Relaxed surfaces of Pt3ZnO4 (P-43n)

Miller indices refer to the conventional cell with roughly a = 5.6 Å. A slab's termination, or an adsorbate's site, needn't be the most stable one. Unless it was free, the lattice is the bulk crystal's, which may come from another functional.

A (100) slab (32 O, 24 Pt and 8 Zn atoms), relaxed in r2SCAN with the first 22 atoms held:
64
Lattice="5.7232 0 0 0 11.4464 0 0 0 25.6664" pbc="T T F"
Pt 0 1.431 11.638
Zn 2.862 2.862 11.638
Pt 0 4.292 11.638
Pt 0 7.154 11.638
Zn 2.862 8.585 11.638
Pt 0 10.016 11.638
O 4.057 1.666 12.833
O 1.666 4.057 12.833
O 4.057 7.389 12.833
O 1.666 9.78 12.833
Pt 2.862 0 13.069
Pt 2.862 5.723 13.069
O 1.195 1.195 13.304
O 4.528 4.528 13.304
O 1.195 6.919 13.304
O 4.528 10.251 13.304
Zn 0 0 14.499
Pt 1.431 2.862 14.499
Pt 4.292 2.862 14.499
Zn 0 5.723 14.499
Pt 1.431 8.585 14.499
Pt 4.292 8.585 14.499
O 4.258 4.339 7.541
O 1.392 4.357 7.482
O 1.465 7.107 7.541
O 4.332 7.089 7.482
O 1.3 1.253 7.64
Zn 0 5.723 7.568
Pt 2.862 5.723 7.642
O 4.423 10.193 7.64
Pt 2.862 0 7.766
Zn 0 0 8.099
Pt 4.256 2.79 8.745
Pt 1.467 8.657 8.745
Pt 1.405 2.882 8.827
Pt 4.318 8.564 8.827
O 4.473 1.239 10.09
O 1.251 10.208 10.09
O 1.395 4.331 10.222
O 4.328 7.115 10.222
Pt 2.862 0 10.342
Pt 2.862 5.723 10.336
O 1.658 1.621 10.483
O 4.058 4.098 10.517
O 1.665 7.348 10.517
O 4.065 9.825 10.483
O 1.25 4.564 15.494
O 4.473 6.883 15.494
O 4.487 1.187 15.589
O 1.237 10.259 15.589
Pt 2.862 5.723 15.722
Pt 2.862 0 15.772
O 4.262 4.25 15.909
O 1.461 7.197 15.909
O 1.564 1.553 16.005
O 4.159 9.893 16.005
Pt 1.091 2.571 17.593
Pt 4.633 8.876 17.593
Zn 4.594 4.285 17.829
Zn 1.129 7.161 17.829
Pt 2.024 4.807 18.426
Pt 3.699 6.639 18.426
O 0.399 3.782 18.962
O 5.324 7.665 18.962

A (100) slab (16 O, 12 Pt and 4 Zn atoms), relaxed in r2SCAN with the first 16 atoms held:
32
Lattice="5.7232 0 0 0 5.7232 0 0 0 24.4711" pbc="T T F"
O 1.195 1.195 9.972
O 4.528 4.528 9.972
Pt 0 2.862 10.207
O 4.057 1.666 10.443
O 1.666 4.057 10.443
Pt 1.431 0 11.638
Pt 4.292 0 11.638
Zn 2.862 2.862 11.638
O 1.666 1.666 12.833
O 4.057 4.057 12.833
Pt 0 2.862 13.069
O 4.528 1.195 13.304
O 1.195 4.528 13.304
Zn 0 0 14.499
Pt 2.862 1.431 14.499
Pt 2.862 4.292 14.499
O 1.376 1.424 7.392
O 4.347 4.297 7.392
O 4.376 1.419 7.559
Pt 0 2.86 7.58
O 1.347 4.302 7.559
Zn 0 5.722 7.667
Pt 2.799 1.434 8.751
Pt 2.924 4.287 8.751
O 1.265 1.357 15.735
O 4.506 4.444 15.674
O 4.34 1.384 15.842
Pt 5.714 2.882 15.809
O 1.418 4.295 15.906
Pt 3.695 5.619 17.258
Pt 1.679 1.3 17.651
Zn 2.376 3.674 17.716

A (310) slab (48 O, 36 Pt and 12 Zn atoms), relaxed in r2SCAN with the first 40 atoms held:
96
Lattice="5.7232 0 0 0 18.0984 0 0 0 26.1329" pbc="T T F"
Pt 1.431 17.193 10.879
Pt 4.292 17.193 10.879
O 1.666 3.918 11.028
O 4.528 12.967 11.028
Pt 2.862 2.262 11.331
Pt 0 6.787 11.331
O 1.195 1.054 11.486
O 4.057 10.103 11.486
Zn 2.862 5.43 11.784
Zn 0 14.479 11.784
O 4.057 0.756 12.081
O 1.195 9.805 12.081
Pt 0 4.072 12.236
Pt 2.862 8.597 12.236
O 1.666 6.942 12.54
O 4.528 15.991 12.54
Pt 1.431 11.764 12.688
Pt 4.292 11.764 12.688
O 4.528 7.537 12.837
O 1.666 16.586 12.837
Pt 0 1.357 13.141
Pt 2.862 14.931 13.141
O 4.057 4.674 13.296
O 1.195 13.723 13.296
Zn 2.862 0 13.593
Zn 0 9.049 13.593
O 1.195 4.376 13.891
O 4.057 13.425 13.891
Pt 2.862 3.167 14.046
Pt 0 16.741 14.046
O 1.666 1.512 14.349
O 4.528 10.561 14.349
Pt 1.431 6.334 14.498
Pt 4.292 6.334 14.498
O 4.528 2.108 14.647
O 1.666 11.157 14.647
Pt 2.862 9.502 14.951
Pt 0 14.026 14.951
O 1.195 8.293 15.105
O 4.057 17.342 15.105
O 4.211 15.297 7.43
O 1.583 15.282 7.501
O 1.404 12.426 7.753
O 4.375 12.441 7.772
Pt 2.895 13.801 7.754
Zn 2.888 16.674 8.079
O 1.319 2.618 8.231
O 4.209 2.671 8.195
Pt 1.532 10.528 8.278
Pt 4.166 10.557 8.286
Zn 5.657 1.333 8.698
Pt 2.788 1.388 8.704
Pt 0.009 15.229 8.697
O 1.297 8.689 8.933
O 4.316 8.687 8.933
O 1.443 17.955 8.974
O 4.217 18.093 9.046
Pt 1.315 4.389 9.076
Pt 4.197 4.392 9.148
Pt 0.05 12.63 9.232
Pt 2.782 7.547 9.563
O 1.363 6.203 9.999
O 4.311 15.415 10.073
O 4.08 6.157 10.293
Pt 5.639 9.265 10.331
Zn 2.826 11.098 10.275
O 1.273 15.254 10.321
Pt 2.896 14.085 10.519
O 1.539 12.567 10.775
O 4.473 3.41 10.859
Zn 0.172 3.358 15.383
O 1.389 17.199 15.37
O 4.092 8.014 15.633
Pt 2.817 15.843 15.719
Pt 0.042 11.284 15.827
O 4.378 4.951 15.934
O 1.601 14.336 16.212
O 1.614 5.735 16.44
O 4.428 14.719 16.409
Pt 3.916 0.788 16.551
Zn 2.921 13.002 16.582
Pt 0.026 8.464 16.773
Pt 2.569 3.959 16.881
Pt 1.044 0.295 16.979
Zn 5.112 16.532 17.074
O 4.209 11.692 17.199
Zn 2.858 6.993 17.45
O 1.375 11.543 17.402
Pt 5.132 5.828 17.508
O 3.773 2.483 17.557
Pt 2.917 10.16 17.634
Pt 0.246 3.228 17.797
O 1.706 8.565 17.944
O 4.529 9.101 18.299
Zn 5.712 10.607 18.341
O 0.841 1.507 18.394

A (110) slab (24 O, 18 Pt and 6 Zn atoms), relaxed in r2SCAN with the first 22 atoms held:
48
Lattice="5.7232 0 0 0 8.0938 0 0 0 26.3608" pbc="T T F"
Zn 0 0 11.157
O 4.528 1.69 11.157
O 1.666 2.356 11.157
Zn 2.862 4.047 11.157
O 1.666 5.737 11.157
O 4.528 6.403 11.157
Pt 2.862 1.012 12.169
Pt 0 3.035 12.169
O 1.195 0 12.847
O 4.057 4.047 12.847
Pt 1.431 6.07 13.18
Pt 4.292 6.07 13.18
O 4.057 0 13.513
O 1.195 4.047 13.513
Pt 0 1.012 14.192
Pt 2.862 3.035 14.192
Zn 2.862 0 15.204
O 1.666 1.69 15.204
O 4.528 2.356 15.204
Zn 0 4.047 15.204
O 4.528 5.737 15.204
O 1.666 6.403 15.204
O 1.419 6.525 7.239
O 4.01 6.506 7.169
Zn 2.651 0.004 7.386
Pt 2.718 5.318 8.17
Pt 5.538 7.186 8.212
Pt 1.333 1.993 8.899
O 1.308 4.031 8.92
O 4.007 0.146 9.026
Pt 4.055 2.148 9.02
O 3.996 4.16 9.365
O 1.152 0.018 9.488
Pt 5.711 5.011 10.094
Pt 2.82 7.15 10.217
Pt 5.681 7.15 16.144
Pt 2.85 5.011 16.266
O 4.014 0.018 16.873
O 1.135 4.16 16.995
O 1.145 0.146 17.335
Pt 1.193 2.148 17.341
O 4.17 4.031 17.441
Pt 4.194 1.993 17.462
Pt 2.676 7.186 18.149
Pt 5.579 5.318 18.191
Zn 5.512 0.004 18.975
O 4.28 6.525 19.122
O 1.149 6.506 19.191

A (211) slab (40 O, 30 Pt and 10 Zn atoms), relaxed in r2SCAN with the first 32 atoms held:
80
Lattice="8.0938 0 0 0 9.9129 0 0 0 25.1261" pbc="T T F"
Zn 0 1.652 10.422
O 0 3.723 10.422
Pt 2.023 4.13 10.422
Zn 0 6.609 10.422
O 0 8.679 10.422
Pt 6.07 9.087 10.422
Pt 3.035 0.826 11.007
Pt 5.059 5.783 11.007
O 2.356 2.614 11.783
O 5.737 2.614 11.783
O 2.356 7.571 11.783
O 5.737 7.571 11.783
Pt 7.082 4.13 12.175
Pt 1.012 9.087 12.175
O 0 0.962 12.374
O 0 5.918 12.374
O 4.047 0.418 12.759
Pt 6.07 0.826 12.759
Zn 4.047 3.304 12.759
O 4.047 5.375 12.759
Pt 2.023 5.783 12.759
Zn 4.047 8.261 12.759
Pt 1.012 2.478 13.343
Pt 7.082 7.435 13.343
O 1.69 4.266 14.119
O 6.403 4.266 14.119
O 1.69 9.223 14.119
O 6.403 9.223 14.119
Pt 3.035 0.826 14.511
Pt 5.059 5.783 14.511
O 4.047 2.614 14.711
O 4.047 7.571 14.711
O 2.288 4.188 7.096
O 5.987 4.685 7.118
O 5.806 9.145 7.096
O 2.107 9.641 7.118
Zn 4.217 4.282 7.3
Zn 3.877 9.238 7.3
Pt 6.962 0.767 7.626
Pt 1.132 5.724 7.626
O 4.004 2.409 8.109
O 8.023 2.448 8.131
O 0.071 7.404 8.131
O 4.09 7.366 8.109
Pt 1.999 2.523 8.191
Pt 6.095 7.479 8.191
Pt 7.043 4.143 8.676
Pt 1.05 9.099 8.676
O 1.707 0.968 9.494
O 6.323 0.962 9.506
O 1.771 5.919 9.506
O 6.387 5.924 9.494
Pt 4.988 2.513 9.834
Pt 3.106 7.47 9.834
O 4.033 4.226 10.244
O 4.061 9.182 10.244
O 7.994 1.968 14.899
O 0.1 6.925 14.899
Pt 6.042 2.413 14.982
Pt 2.052 7.369 14.982
Zn 8.077 0.006 15.277
Zn 0.017 4.962 15.277
Pt 3.165 4.149 15.705
Pt 4.928 9.105 15.705
O 5.514 0.97 16.431
O 2.58 5.927 16.431
O 2.342 1.009 16.453
O 5.751 5.966 16.453
Pt 1.323 2.695 16.97
Pt 6.771 7.651 16.97
Pt 6.356 3.935 17.213
O 0.228 4.379 17.182
Pt 1.738 8.892 17.213
O 7.865 9.335 17.182
Zn 3.885 1.898 17.32
O 4.355 3.766 17.338
Zn 4.209 6.854 17.32
O 3.739 8.722 17.338
Pt 7.206 1.535 17.6
Pt 0.888 6.492 17.6
